Relaxed structures from a DFT study of these cases:
- tricarbonyl(trimethylenemethane)ruthenium adsorbed on a full inhibitor layer of butanoic acid (bound by nPrCOOH + OH* → C4H7O2* + H2O; 3.4 per nm²) on amorphous SiO2 with 4.1 OH per nm²
- the reaction O-H* + Ru(tmm)(CO)3 → O-Ru(CO)3(tmm·H)* (Ru(tmm)(CO)3 = tricarbonyl(trimethylenemethane)ruthenium) at a full inhibitor layer of butanoic acid (bound by nPrCOOH + OH* → C4H7O2* + H2O; 3.4 per nm²) on amorphous SiO2 with 4.1 OH per nm²
- the reaction Ru(tmm)(CO)3 → Ru(tmm)(CO)2* + CO (Ru(tmm)(CO)3 = tricarbonyl(trimethylenemethane)ruthenium) at a full inhibitor layer of butanoic acid (bound by nPrCOOH + OH* → C4H7O2* + H2O; 3.4 per nm²) on amorphous SiO2 with 4.1 OH per nm²
- the reaction [C4H7O2]* + Ru(tmm)(CO)3 → [C4H7O2]Ru(tmm)(CO)2* + CO (Ru(tmm)(CO)3 = tricarbonyl(trimethylenemethane)ruthenium) at a full inhibitor layer of butanoic acid (bound by nPrCOOH + OH* → C4H7O2* + H2O; 3.4 per nm²) on amorphous SiO2 with 4.1 OH per nm²
- tricarbonyl(trimethylenemethane)ruthenium adsorbed on a full inhibitor layer of butanoic acid (bound by nPrCOOH + OH* → C4H7O2* + H2O; 3.4 per nm²), less one molecule per cell, on amorphous SiO2 with 4.1 OH per nm²
- the reaction O-H* + Ru(tmm)(CO)3 → O-Ru(CO)3(tmm·H)* (Ru(tmm)(CO)3 = tricarbonyl(trimethylenemethane)ruthenium) at a full inhibitor layer of butanoic acid (bound by nPrCOOH + OH* → C4H7O2* + H2O; 3.4 per nm²), less one molecule per cell, on amorphous SiO2 with 4.1 OH per nm²
- the reaction Ru(tmm)(CO)3 → Ru(tmm)(CO)2* + CO (Ru(tmm)(CO)3 = tricarbonyl(trimethylenemethane)ruthenium) at a full inhibitor layer of butanoic acid (bound by nPrCOOH + OH* → C4H7O2* + H2O; 3.4 per nm²), less one molecule per cell, on amorphous SiO2 with 4.1 OH per nm²
- the reaction [C4H7O2]* + Ru(tmm)(CO)3 → [C4H7O2]Ru(tmm)(CO)2* + CO (Ru(tmm)(CO)3 = tricarbonyl(trimethylenemethane)ruthenium) at a full inhibitor layer of butanoic acid (bound by nPrCOOH + OH* → C4H7O2* + H2O; 3.4 per nm²), less one molecule per cell, on amorphous SiO2 with 4.1 OH per nm²

They can include metastable forms and reference structures, such as a clean host or a free molecule. Learned potentials proposed many of the starting structures, and made any amorphous part.

A slab (C23H42O67RuSi29), relaxed in r2SCAN+rVV10 with the first 34 atoms held:
162
Lattice="12.0481 0 0 -0.1842 12.0409 0 0 0 30" pbc="T T F"
H 6.495 8.504 6
H 1.397 2.37 6.221
H 5.891 4.253 6.189
H 11.44 11.547 6.236
O 0.269 11.591 6.618
O 0.771 2.226 6.933
O 8.161 3.645 7.092
H 10.633 4.226 7.212
Si 6.606 3.958 7.436
Si 6.571 8.685 7.449
Si 0.771 0.764 7.654
O 7.192 10.182 7.744
H 2.94 4.14 7.884
Si 9.444 3.98 8.027
O 5.941 2.668 8.148
O 7.549 7.546 8.092
O 5.076 8.57 8.086
O 2.237 0.405 8.21
O 6.488 5.182 8.481
O 9.145 0.083 8.704
O 11.695 0.874 8.784
O 9.067 5.368 8.81
O 3.884 10.753 8.875
O 9.703 2.679 8.951
Si 7.654 6.183 8.968
Si 7.948 10.878 9.001
Si 3.326 0.06 9.346
Si 10.2 1.178 9.301
Si 4.285 9.267 9.312
O 8.806 9.659 9.647
O 2.968 8.441 9.835
O 6.863 11.426 10.101
O 5.329 9.28 10.562
O 2.308 11.819 10.685
Si 3.01 4.296 9.332
O 3.003 5.892 9.476
O 4.469 1.165 9.657
Si 5.359 2.514 9.659
O 4.38 3.747 9.988
O 1.802 3.595 10.158
O 7.314 6.459 10.517
Si 2.853 7.027 10.583
O 6.54 2.621 10.77
O 10.344 1.109 10.903
Si 9.189 9.489 11.22
O 1.411 6.796 11.304
O 10.665 10.031 11.5
O 11.737 3.289 11.568
O 4.132 7.039 11.592
Si 1.307 3.311 11.677
O 9.025 7.971 11.734
Si 7.098 11.498 11.713
O 9.034 3.186 11.76
Si 10.448 2.38 11.912
Si 4.993 8.393 11.927
Si 7.596 2.45 11.984
Si 7.696 7.07 11.952
Si 1.993 0.287 12.132
O 7.949 0.874 12.059
O 8.144 10.348 12.092
O 1.969 1.924 12.226
O 0.294 11.844 12.304
O 6.425 7.921 12.524
O 1.719 4.573 12.652
O 5.85 11.346 12.74
Si 1.187 6.112 12.761
Si 11.406 10.647 12.8
O 4.035 9.245 12.909
O 8.089 5.901 12.988
O 2.748 11.588 13.223
O 0.246 9.397 13.327
O 10.716 1.841 13.404
O 11.722 6.08 13.384
O 7.036 2.832 13.452
O 1.908 7.187 13.758
O 10.297 11.27 13.837
Si 3.361 10.283 13.963
Si 10.198 0.722 14.434
Si 1.13 8.513 14.35
Si 5.879 11.421 14.384
Si 8.545 5.633 14.501
O 9.077 4.128 14.683
O 8.685 1.093 14.828
Si 7.317 1.992 14.839
O 7.154 10.483 14.839
O 6.129 0.889 14.891
Si 11.328 6.499 14.913
O 2.298 9.474 14.891
O 9.731 6.639 15.006
O 4.523 10.778 14.958
H 2.576 1.951 15.227
O 0.697 11.921 15.237
O 7.187 6.062 15.357
H 4.613 6.248 15.422
O 0.025 7.874 15.371
H 9.363 9.443 15.439
H 9.673 3.98 15.466
O 11.031 0.912 15.847
H 8.101 8.338 15.863
C 0.272 0.563 16.026
O 11.917 5.368 15.952
C 7.57 10.319 16.125
C 2.841 2.255 16.242
O 7.078 2.837 16.186
C 8.608 9.244 16.206
H 3.927 2.358 16.279
H 2.404 3.245 16.418
H 7.718 3.486 16.501
C 4.543 6.013 16.487
H 4.52 4.922 16.568
H 2.391 6.23 16.558
C 7.046 5.912 16.688
O 10.511 3.876 16.842
C 11.441 4.635 16.98
H 5.866 7.624 17.05
H 3.272 7.7 16.978
O 7.104 10.945 17.041
H 2.801 0.265 17.058
C 3.274 6.612 17.074
C 5.793 6.541 17.205
H 11.082 10.105 17.188
C 0.839 1.105 17.302
C 2.355 1.24 17.27
O 7.862 5.304 17.348
H 0.341 2.053 17.513
H 5.801 1.27 17.611
H 9.71 8.077 17.612
C 9.23 9.06 17.58
H 9.797 11.137 17.835
C 10.25 10.146 17.898
H 1.174 4.437 18.048
H 0.515 0.419 18.094
H 3.179 6.367 18.135
H 2.694 1.529 18.268
O 9.361 1.578 18.272
C 0.163 4.813 18.25
H 5.743 6.355 18.278
H 8.441 9.053 18.336
H 0.292 5.889 18.407
C 5.469 0.942 18.587
H 6.187 3.508 18.568
H 4.85 11.993 18.637
H 10.658 10.026 18.904
C 8.478 1.49 18.994
H 9.524 4.746 19.133
H 11.399 3.082 19.224
C 5.856 3.13 19.527
C 11.584 4.132 19.46
C 5.101 1.914 19.567
C 10.287 4.792 19.91
Ru 6.993 1.303 20.177
H 10.45 5.843 20.165
H 5.715 3.859 20.316
H 0.266 4.149 20.273
C 7.136 11.493 20.519
O 7.313 10.372 20.676
H 9.89 4.298 20.798
C 4.861 1.393 20.879
H 4.393 0.421 20.975
C 7.828 2.035 21.735
H 4.692 2.086 21.694
O 8.312 2.493 22.667

A slab (C16H36O64Si29), relaxed in r2SCAN+rVV10 with the first 34 atoms held:
145
Lattice="12.0481 0 0 -0.1842 12.0409 0 0 0 30" pbc="T T F"
H 6.495 8.504 6
H 1.397 2.37 6.221
H 5.891 4.253 6.189
H 11.44 11.547 6.235
O 0.269 11.591 6.618
O 0.771 2.226 6.933
O 8.161 3.645 7.092
H 10.633 4.226 7.212
Si 6.606 3.958 7.436
Si 6.571 8.685 7.449
Si 0.771 0.764 7.654
O 7.192 10.182 7.744
H 2.94 4.14 7.884
Si 9.444 3.98 8.027
O 5.941 2.668 8.148
O 7.549 7.546 8.092
O 5.076 8.57 8.086
O 2.237 0.405 8.21
O 6.488 5.182 8.481
O 9.145 0.083 8.704
O 11.695 0.874 8.784
O 9.067 5.368 8.81
O 3.884 10.753 8.875
O 9.703 2.679 8.951
Si 7.654 6.183 8.968
Si 7.948 10.878 9.001
Si 3.326 0.06 9.346
Si 10.2 1.178 9.301
Si 4.285 9.267 9.312
O 8.806 9.659 9.647
O 2.968 8.441 9.835
O 6.863 11.426 10.101
O 5.329 9.28 10.562
O 2.308 11.819 10.685
Si 2.999 4.304 9.329
O 2.994 5.898 9.468
O 4.468 1.166 9.662
Si 5.352 2.522 9.661
O 4.366 3.748 9.984
O 1.785 3.606 10.151
O 7.323 6.456 10.523
Si 2.85 7.026 10.585
O 6.518 2.647 10.792
O 10.325 1.095 10.905
Si 9.218 9.488 11.21
O 1.413 6.801 11.308
O 10.705 10.024 11.464
O 11.727 3.262 11.565
O 4.142 7.028 11.579
Si 1.295 3.32 11.67
O 9.025 7.977 11.728
Si 7.113 11.48 11.711
O 9.025 3.186 11.756
Si 10.432 2.367 11.914
Si 4.98 8.395 11.917
Si 7.585 2.465 11.995
Si 7.686 7.089 11.958
Si 2.017 0.295 12.135
O 7.893 0.883 12.078
O 8.214 10.387 12.087
O 1.979 1.932 12.205
O 0.328 11.843 12.373
O 6.42 7.965 12.512
O 1.686 4.578 12.65
O 5.887 11.229 12.743
Si 1.166 6.124 12.768
Si 11.422 10.619 12.785
O 3.975 9.243 12.856
O 8.024 5.955 13.048
O 0.25 9.371 13.321
O 2.767 11.622 13.256
O 10.666 1.835 13.409
O 11.694 6.134 13.359
O 7.087 2.844 13.495
O 1.916 7.181 13.762
O 10.344 11.259 13.833
Si 3.359 10.269 13.949
Si 1.133 8.5 14.365
Si 5.91 11.318 14.383
Si 10.212 0.699 14.456
H 3.5 2.861 14.485
H 1.144 1.887 14.562
Si 8.417 5.929 14.615
O 6.109 0.818 14.817
O 8.678 1.019 14.838
Si 7.304 1.893 14.803
Si 11.266 6.554 14.888
O 9.695 6.903 14.881
O 2.282 9.497 14.878
O 7.212 10.454 14.915
O 4.553 10.678 14.943
O 8.86 4.466 15.091
O 7.088 6.568 15.37
O 0.05 7.867 15.396
H 4.426 6.569 15.467
C 3.423 2.905 15.575
C 1.2 1.776 15.654
H 3.11 0.776 15.802
O 11.059 0.835 15.831
H 2.921 3.842 15.832
H 8.355 4.041 15.806
O 11.701 5.293 15.832
C 0.365 0.584 15.985
H 4.436 2.94 15.977
H 9.6 10.137 15.976
C 2.645 1.713 16.117
H 0.7 2.662 16.053
O 7.166 2.817 16.141
H 8.627 8.719 16.098
C 7.545 10.504 16.243
O 0.558 11.549 16.35
C 8.769 9.705 16.547
C 4.439 6.47 16.555
H 2.284 6.416 16.706
C 6.937 6.621 16.718
H 5.61 8.277 16.749
H 4.57 5.406 16.771
H 7.012 2.337 16.961
H 2.979 8.023 16.966
O 6.878 11.129 17.029
C 3.124 6.955 17.148
C 5.639 7.246 17.12
H 2.661 1.715 17.21
C 11.722 5.102 17.191
O 7.773 6.175 17.468
O 0.207 4.122 17.628
H 10.069 6.362 17.595
H 11.641 7.091 17.869
C 11.064 6.168 18.012
C 9.103 9.62 18.028
H 10.594 11.185 18.079
H 3.094 6.791 18.227
H 5.61 7.274 18.209
H 9.83 8.817 18.157
H 8.964 11.737 18.484
H 8.208 9.321 18.581
C 9.672 10.915 18.595
C 10.965 5.803 19.486
H 10.417 4.861 19.575
H 9.896 10.808 19.658
H -0.081 5.608 19.875
H 9.262 7.066 19.929
H 10.821 7.833 20.243
C 10.274 6.888 20.298
H 10.205 6.606 21.349

A slab (C16H36O64Si29), relaxed in r2SCAN+rVV10 with the first 34 atoms held:
145
Lattice="12.0481 0 0 -0.1842 12.0409 0 0 0 30" pbc="T T F"
H 6.495 8.504 6
H 1.397 2.37 6.221
H 5.891 4.253 6.189
H 11.44 11.547 6.235
O 0.269 11.591 6.618
O 0.771 2.226 6.933
O 8.161 3.645 7.092
H 10.633 4.226 7.212
Si 6.606 3.958 7.436
Si 6.571 8.685 7.449
Si 0.771 0.764 7.654
O 7.192 10.182 7.744
H 2.94 4.14 7.884
Si 9.444 3.98 8.027
O 5.941 2.668 8.148
O 7.549 7.546 8.092
O 5.076 8.57 8.086
O 2.237 0.405 8.21
O 6.488 5.182 8.481
O 9.145 0.083 8.704
O 11.695 0.874 8.784
O 9.067 5.368 8.81
O 3.884 10.753 8.875
O 9.703 2.679 8.951
Si 7.654 6.183 8.968
Si 7.948 10.878 9.001
Si 3.326 0.06 9.346
Si 10.2 1.178 9.301
Si 4.285 9.267 9.312
O 8.806 9.659 9.647
O 2.968 8.441 9.835
O 6.863 11.426 10.101
O 5.329 9.28 10.562
O 2.308 11.819 10.685
Si 3 4.301 9.331
O 2.983 5.895 9.475
O 4.467 1.168 9.663
Si 5.353 2.524 9.66
O 4.372 3.754 9.982
O 1.797 3.59 10.157
O 7.317 6.461 10.518
Si 2.844 7.027 10.589
O 6.523 2.651 10.785
O 10.327 1.097 10.904
Si 9.223 9.489 11.208
O 1.408 6.797 11.317
O 10.713 10.016 11.465
O 11.735 3.264 11.562
O 4.14 7.03 11.58
Si 1.303 3.311 11.677
O 9.029 7.978 11.723
Si 7.118 11.482 11.712
O 9.031 3.187 11.757
Si 10.439 2.37 11.911
Si 4.985 8.393 11.917
Si 7.588 2.469 11.989
Si 7.69 7.091 11.95
Si 2.019 0.291 12.14
O 7.895 0.887 12.068
O 8.22 10.389 12.087
O 1.983 1.928 12.228
O 0.326 11.846 12.365
O 6.425 7.959 12.512
O 1.698 4.571 12.654
Si 1.168 6.114 12.777
Si 11.431 10.617 12.783
O 5.901 11.228 12.755
O 3.994 9.243 12.866
O 8.039 5.943 13.02
O 0.275 9.376 13.309
O 2.765 11.605 13.255
O 10.684 1.833 13.403
O 11.704 6.099 13.392
O 7.079 2.85 13.484
O 1.917 7.174 13.765
O 10.337 11.255 13.818
Si 3.367 10.263 13.957
Si 10.207 0.694 14.435
Si 1.142 8.502 14.361
Si 5.912 11.334 14.393
Si 8.447 5.886 14.579
O 6.101 0.838 14.812
O 8.671 1.014 14.799
Si 7.307 1.905 14.795
Si 11.261 6.558 14.904
O 9.687 6.902 14.876
O 2.31 9.468 14.887
O 8.932 4.414 14.989
O 7.192 10.461 14.962
O 4.553 10.695 14.952
H 1.107 2.272 15.123
H 4.454 6.665 15.343
O 7.107 6.459 15.367
O 0.044 7.881 15.383
H 3.445 3.233 15.477
H 3.077 0.765 15.667
O 11.047 0.868 15.816
H 8.521 4.03 15.781
H 9.6 10.031 15.827
O 11.655 5.333 15.915
C 0.33 0.529 15.954
O 0.493 11.42 15.96
C 1.197 1.733 16.078
O 7.21 2.825 16.135
H 8.565 8.714 16.252
C 7.628 10.6 16.252
C 2.651 1.445 16.407
H 4.536 5.244 16.366
C 4.427 6.332 16.383
C 3.454 2.737 16.452
H 2.27 6.246 16.483
C 8.818 9.74 16.538
H 4.495 2.549 16.717
C 6.918 6.351 16.703
H 0.737 2.413 16.801
H 7.112 2.337 16.958
C 3.1 6.702 17.027
H 2.95 7.785 17.035
H 5.648 8.021 16.969
O 7.093 11.357 17.023
C 5.616 6.939 17.143
H 3.033 3.434 17.181
C 11.581 5.22 17.28
H 2.707 0.926 17.367
O 7.732 5.81 17.416
H 11.476 7.307 17.634
H 9.94 6.459 17.677
O 11.969 4.214 17.804
C 10.987 6.398 17.999
H 10.302 9.381 18.023
C 9.306 9.828 17.976
H 3.052 6.349 18.06
H 5.526 6.772 18.216
H 9.426 10.881 18.244
H 8.277 8.073 18.736
H 7.378 9.584 18.938
C 8.374 9.138 18.964
C 11.082 6.3 19.515
H 1.096 5.652 19.642
H 0.888 7.407 19.712
H 10.665 5.343 19.835
H 10.449 7.082 19.942
C 0.46 6.451 20.026
H 8.748 9.225 19.985
H 0.495 6.412 21.115

A slab (C23H42O67RuSi29), relaxed in r2SCAN+rVV10 with the first 34 atoms held:
162
Lattice="12.0481 0 0 -0.1842 12.0409 0 0 0 30" pbc="T T F"
H 6.495 8.504 6
H 1.397 2.37 6.221
H 5.891 4.253 6.189
H 11.44 11.547 6.235
O 0.269 11.591 6.618
O 0.771 2.226 6.933
O 8.161 3.645 7.092
H 10.633 4.226 7.212
Si 6.606 3.958 7.436
Si 6.571 8.685 7.449
Si 0.771 0.764 7.654
O 7.192 10.182 7.744
H 2.94 4.14 7.884
Si 9.444 3.98 8.027
O 5.941 2.668 8.148
O 7.549 7.546 8.092
O 5.076 8.57 8.086
O 2.237 0.405 8.21
O 6.488 5.182 8.481
O 9.145 0.083 8.704
O 11.695 0.874 8.784
O 9.067 5.368 8.81
O 3.884 10.753 8.875
O 9.703 2.679 8.951
Si 7.654 6.183 8.968
Si 7.948 10.878 9.001
Si 3.326 0.06 9.346
Si 10.2 1.178 9.301
Si 4.285 9.267 9.312
O 8.806 9.659 9.647
O 2.968 8.441 9.835
O 6.863 11.426 10.101
O 5.329 9.28 10.562
O 2.308 11.819 10.685
Si 3.006 4.304 9.325
O 3.01 5.897 9.468
O 4.469 1.163 9.66
Si 5.359 2.517 9.672
O 4.366 3.742 9.987
O 1.775 3.615 10.128
O 7.325 6.451 10.527
Si 2.851 7.026 10.581
O 6.496 2.624 10.838
O 10.324 1.101 10.903
Si 9.209 9.477 11.209
O 1.404 6.806 11.286
O 10.695 10.028 11.444
O 11.705 3.278 11.54
Si 1.273 3.329 11.641
O 4.133 7.033 11.588
O 9.021 7.967 11.736
Si 7.118 11.481 11.712
O 8.999 3.192 11.761
Si 10.411 2.384 11.898
Si 4.973 8.401 11.916
Si 7.574 2.445 12.045
Si 7.674 7.085 11.968
Si 2.015 0.308 12.127
O 7.924 0.869 12.081
O 8.2 10.367 12.088
O 1.962 1.944 12.178
O 0.326 11.854 12.363
O 6.413 7.973 12.51
O 1.663 4.583 12.626
Si 1.148 6.13 12.742
O 3.969 9.263 12.842
Si 11.419 10.626 12.757
O 5.89 11.254 12.75
O 7.978 5.963 13.083
O 11.672 6.144 13.324
O 0.248 9.375 13.281
O 2.773 11.649 13.252
O 10.656 1.857 13.394
O 7.117 2.788 13.562
O 1.899 7.181 13.743
O 10.339 11.264 13.803
Si 3.359 10.29 13.939
H 3.382 3.078 14.07
Si 1.125 8.511 14.331
Si 10.231 0.705 14.434
H 1.047 2.173 14.422
Si 5.927 11.316 14.39
Si 8.353 5.971 14.66
O 2.271 9.508 14.846
O 6.145 0.787 14.898
O 8.719 0.997 14.893
Si 7.33 1.893 14.939
Si 11.255 6.564 14.852
O 9.685 6.887 14.873
O 7.223 10.42 14.892
O 4.56 10.675 14.936
C 3.421 3.17 15.156
O 8.704 4.553 15.272
H 4.45 7.776 15.35
H 4.476 3.196 15.439
H 2.97 4.129 15.427
O 7.05 6.733 15.371
O 0.024 7.89 15.356
H 3.146 1.063 15.526
C 1.212 2.002 15.493
O 11.18 0.844 15.75
H 9.695 10.039 15.742
C 0.507 0.724 15.81
C 2.695 2.011 15.825
H 8.051 3.968 15.769
O 11.743 5.319 15.802
H 8.693 8.66 15.928
H 0.69 2.823 15.989
H 4.447 6.16 16.006
O 0.827 11.716 16.095
C 7.681 10.466 16.173
O 7.218 2.779 16.254
C 4.424 7.215 16.287
C 8.901 9.631 16.376
H 2.27 7.169 16.519
C 6.941 6.914 16.704
H 2.798 2.075 16.913
O 7.113 11.101 17.029
H 9.656 1.883 17.131
C 3.15 7.517 17.063
C 5.655 7.554 17.128
H 5.819 8.64 17.129
H 9.632 3.655 17.227
C 11.941 5.222 17.153
H 3.037 8.588 17.244
O 7.824 6.592 17.47
O 4.626 0.074 17.632
O 0.642 4.387 17.579
H 10.13 6.222 17.616
C 5.319 0.97 17.713
H 11.307 10.416 17.665
C 9.669 2.734 17.804
H 11.579 7.185 17.798
C 9.342 9.515 17.83
C 5.067 3.872 17.903
O 4.238 4.654 17.951
C 11.16 6.188 17.99
H 3.153 7.002 18.025
H 9.75 8.517 17.983
H 10.036 11.569 18.003
Ru 6.382 2.513 18.221
H 5.508 7.276 18.173
C 10.38 10.557 18.224
H 10.624 2.707 18.341
H 8.462 9.584 18.475
H 8.487 0.504 18.692
C 8.592 2.648 18.829
H 8.212 4.764 18.805
C 8.102 1.378 19.2
C 7.935 3.822 19.262
H 10.61 10.506 19.291
C 11.195 5.865 19.476
H 10.804 4.855 19.627
H 0.185 5.842 19.815
C 5.638 2.349 19.902
H 9.347 6.902 19.948
H 7.734 1.2 20.204
H 10.796 7.873 20.197
H 7.546 3.896 20.272
C 10.384 6.865 20.29
O 5.17 2.247 20.942
H 10.385 6.601 21.348

A slab (C23H42O67RuSi29), relaxed in r2SCAN+rVV10 with the first 34 atoms held:
162
Lattice="12.0481 0 0 -0.1842 12.0409 0 0 0 30" pbc="T T F"
H 6.495 8.504 6
H 1.397 2.37 6.221
H 5.891 4.253 6.189
H 11.44 11.547 6.235
O 0.269 11.591 6.618
O 0.771 2.226 6.933
O 8.161 3.645 7.092
H 10.633 4.226 7.212
Si 6.606 3.958 7.436
Si 6.571 8.685 7.449
Si 0.771 0.764 7.654
O 7.192 10.182 7.744
H 2.94 4.14 7.884
Si 9.444 3.98 8.027
O 5.941 2.668 8.148
O 7.549 7.546 8.092
O 5.076 8.57 8.086
O 2.237 0.405 8.21
O 6.488 5.182 8.481
O 9.145 0.083 8.704
O 11.695 0.874 8.784
O 9.067 5.368 8.81
O 3.884 10.753 8.875
O 9.703 2.679 8.951
Si 7.654 6.183 8.968
Si 7.948 10.878 9.001
Si 3.326 0.06 9.346
Si 10.2 1.178 9.301
Si 4.285 9.267 9.312
O 8.806 9.659 9.647
O 2.968 8.441 9.835
O 6.863 11.426 10.101
O 5.329 9.28 10.562
O 2.308 11.819 10.685
Si 3.005 4.302 9.326
O 3.005 5.896 9.47
O 4.469 1.164 9.66
Si 5.359 2.517 9.672
O 4.367 3.743 9.987
O 1.777 3.609 10.13
O 7.324 6.453 10.526
Si 2.85 7.027 10.582
O 6.497 2.623 10.837
O 10.325 1.1 10.903
Si 9.21 9.478 11.209
O 1.405 6.809 11.29
O 10.697 10.028 11.444
O 11.707 3.275 11.544
Si 1.275 3.326 11.643
O 4.134 7.032 11.586
O 9.022 7.968 11.735
Si 7.119 11.481 11.712
O 9.001 3.191 11.763
Si 10.412 2.381 11.9
Si 4.974 8.399 11.916
Si 7.575 2.444 12.045
Si 7.676 7.086 11.966
Si 2.017 0.307 12.129
O 7.927 0.868 12.079
O 8.2 10.367 12.087
O 1.965 1.943 12.185
O 0.326 11.855 12.363
O 6.414 7.972 12.511
O 1.666 4.583 12.625
Si 1.15 6.129 12.745
O 5.89 11.258 12.75
O 3.972 9.261 12.843
Si 11.422 10.624 12.757
O 7.982 5.962 13.077
O 11.675 6.14 13.33
O 0.256 9.375 13.276
O 2.774 11.645 13.251
O 10.654 1.851 13.395
O 7.114 2.783 13.561
O 1.901 7.178 13.748
O 10.342 11.258 13.805
Si 3.361 10.287 13.94
H 3.34 3.174 14.115
Si 1.129 8.512 14.33
Si 10.23 0.699 14.434
Si 5.928 11.315 14.39
H 1.017 2.231 14.459
Si 8.364 5.957 14.651
O 2.276 9.505 14.849
O 6.149 0.784 14.904
O 8.718 0.991 14.896
Si 7.333 1.892 14.939
Si 11.258 6.566 14.856
O 9.687 6.884 14.875
O 7.227 10.415 14.882
O 4.562 10.674 14.936
C 3.398 3.215 15.203
O 8.73 4.531 15.236
O 7.059 6.699 15.378
H 4.481 7.762 15.375
O 0.023 7.897 15.354
H 3.139 1.092 15.486
C 1.2 2.021 15.52
H 4.458 3.23 15.469
H 2.95 4.158 15.529
C 0.505 0.729 15.802
O 11.176 0.843 15.752
C 2.688 2.024 15.831
H 8.084 3.959 15.755
O 11.749 5.331 15.817
H 9.679 10.045 15.753
H 8.699 8.651 15.93
H 4.442 6.143 16.024
H 0.682 2.822 16.053
O 0.832 11.716 16.055
C 7.658 10.439 16.172
O 7.229 2.782 16.253
C 4.442 7.197 16.309
C 8.889 9.623 16.383
H 2.287 7.202 16.535
C 6.956 6.858 16.715
H 2.805 2.041 16.919
O 7.058 11.045 17.027
H 9.708 2.021 17.062
C 3.173 7.524 17.084
C -0.075 5.259 17.165
C 5.679 7.505 17.153
H 5.856 8.589 17.174
H 9.627 3.781 17.277
H 3.086 8.595 17.273
O 7.839 6.513 17.471
O 4.617 0.086 17.607
O 0.694 4.442 17.59
H 11.359 10.234 17.628
C 5.332 0.964 17.692
H 10.152 6.226 17.651
C 9.698 2.824 17.79
H 11.58 7.226 17.787
C 9.325 9.509 17.841
C 5.103 3.856 17.956
O 4.287 4.651 18.021
C 11.19 6.223 18.003
H 3.161 7.001 18.042
H 9.635 8.482 18.027
H 10.2 11.497 17.975
Ru 6.417 2.483 18.224
H 5.53 7.209 18.194
C 10.458 10.461 18.202
H 10.656 2.792 18.321
H 8.574 0.51 18.542
H 8.459 9.685 18.484
C 8.632 2.643 18.813
H 8.209 4.746 18.918
C 8.171 1.34 19.107
C 7.957 3.773 19.322
H 10.703 10.402 19.265
C 11.267 5.924 19.493
H 10.91 4.905 19.668
H 0.264 5.936 19.808
C 5.696 2.258 19.908
H 9.399 6.904 20.004
H 7.825 1.087 20.103
H 10.819 7.931 20.185
H 7.571 3.777 20.335
C 10.448 6.912 20.312
O 5.246 2.114 20.95
H 10.491 6.672 21.375

A slab (C16H36O64Si29), relaxed in r2SCAN+rVV10 with the first 34 atoms held:
145
Lattice="12.0481 0 0 -0.1842 12.0409 0 0 0 30" pbc="T T F"
H 6.495 8.504 6
H 1.397 2.37 6.221
H 5.891 4.253 6.189
H 11.44 11.547 6.236
O 0.269 11.591 6.618
O 0.771 2.226 6.933
O 8.161 3.645 7.092
H 10.633 4.226 7.212
Si 6.606 3.958 7.436
Si 6.571 8.685 7.449
Si 0.771 0.764 7.654
O 7.192 10.182 7.744
H 2.94 4.14 7.884
Si 9.444 3.98 8.027
O 5.941 2.668 8.148
O 7.549 7.546 8.092
O 5.076 8.57 8.086
O 2.237 0.405 8.21
O 6.488 5.182 8.481
O 9.145 0.083 8.704
O 11.695 0.874 8.784
O 9.067 5.368 8.81
O 3.884 10.753 8.875
O 9.703 2.679 8.951
Si 7.654 6.183 8.968
Si 7.948 10.878 9.001
Si 3.326 0.06 9.346
Si 10.2 1.178 9.301
Si 4.285 9.267 9.312
O 8.806 9.659 9.647
O 2.968 8.441 9.835
O 6.863 11.426 10.101
O 5.329 9.28 10.562
O 2.308 11.819 10.685
Si 3.014 4.295 9.33
O 3.022 5.892 9.457
O 4.47 1.162 9.655
Si 5.361 2.512 9.663
O 4.38 3.742 9.99
O 1.799 3.605 10.156
O 7.31 6.456 10.517
Si 2.86 7.02 10.568
O 6.534 2.611 10.783
O 10.331 1.107 10.905
Si 9.191 9.478 11.218
O 1.409 6.789 11.264
O 11.72 3.284 11.547
O 10.664 10.027 11.502
O 4.135 7.03 11.581
Si 1.289 3.314 11.668
O 9.019 7.96 11.731
Si 7.102 11.484 11.716
O 9.019 3.179 11.782
Si 10.437 2.377 11.916
Si 4.982 8.392 11.921
Si 7.583 2.437 12.007
Si 7.682 7.071 11.954
Si 1.985 0.288 12.128
O 7.94 0.863 12.075
O 8.152 10.34 12.092
O 1.953 1.927 12.218
O 0.288 11.841 12.298
O 6.416 7.934 12.522
O 1.678 4.579 12.647
Si 1.157 6.123 12.72
Si 11.394 10.651 12.804
O 5.87 11.299 12.755
O 4.004 9.239 12.883
O 8.042 5.907 13.007
O 2.739 11.59 13.22
O 11.672 6.142 13.292
O 0.219 9.396 13.341
O 10.722 1.852 13.411
O 7.02 2.807 13.477
O 1.891 7.184 13.721
O 10.295 11.29 13.841
Si 3.347 10.276 13.948
Si 1.119 8.501 14.337
Si 10.206 0.738 14.45
Si 5.893 11.361 14.399
Si 8.486 5.71 14.537
O 9.007 4.205 14.769
Si 11.279 6.509 14.831
O 6.159 0.825 14.917
O 8.705 1.127 14.867
Si 7.301 1.974 14.87
O 2.283 9.466 14.877
O 7.198 10.484 14.905
O 4.515 10.747 14.94
O 9.692 6.734 14.964
H 2.612 2.002 15.115
O 0.711 11.929 15.218
O 7.144 6.187 15.388
H 4.632 6.75 15.425
O 0.03 7.831 15.358
H 9.566 4.046 15.57
H 9.26 9.229 15.639
O 11.794 5.252 15.75
O 11.057 0.923 15.864
C 0.314 0.593 16.006
C 2.925 2.287 16.122
H 4.013 2.363 16.119
O 7.018 2.806 16.212
C 7.384 10.073 16.192
H 2.516 3.283 16.328
H 4.359 5.268 16.324
C 4.497 6.349 16.433
H 7.583 3.522 16.523
H 2.37 6.744 16.517
C 8.821 9.756 16.49
H 9.337 10.726 16.531
C 6.988 5.979 16.712
H 2.866 0.289 16.924
C 11.418 4.693 16.923
O 10.481 3.933 16.975
O 6.483 10.009 16.986
C 3.274 6.977 17.084
H 3.371 8.064 17.133
C 0.934 1.177 17.243
C 2.453 1.274 17.159
O 7.794 5.33 17.346
C 5.757 6.618 17.263
H 5.939 7.699 17.302
H 0.467 2.147 17.429
H 11.094 8.482 17.472
H 8.618 7.992 17.702
H 1.259 4.723 17.827
C 9.01 9.009 17.803
H 0.62 0.534 18.075
H 2.838 1.549 18.145
C 0.245 5.065 18.073
H 0.32 6.16 18.08
H 3.135 6.605 18.104
C 10.47 8.957 18.231
H 5.64 6.264 18.289
H 10.865 9.965 18.389
H 8.407 9.495 18.574
H 10.585 8.407 19.167
H 11.775 3.438 19.376
C 11.831 4.529 19.418
H 10.811 4.876 19.607
H 1.733 4.604 20.368
C 0.717 4.972 20.536
H 0.768 6.062 20.595
H 0.383 4.6 21.504
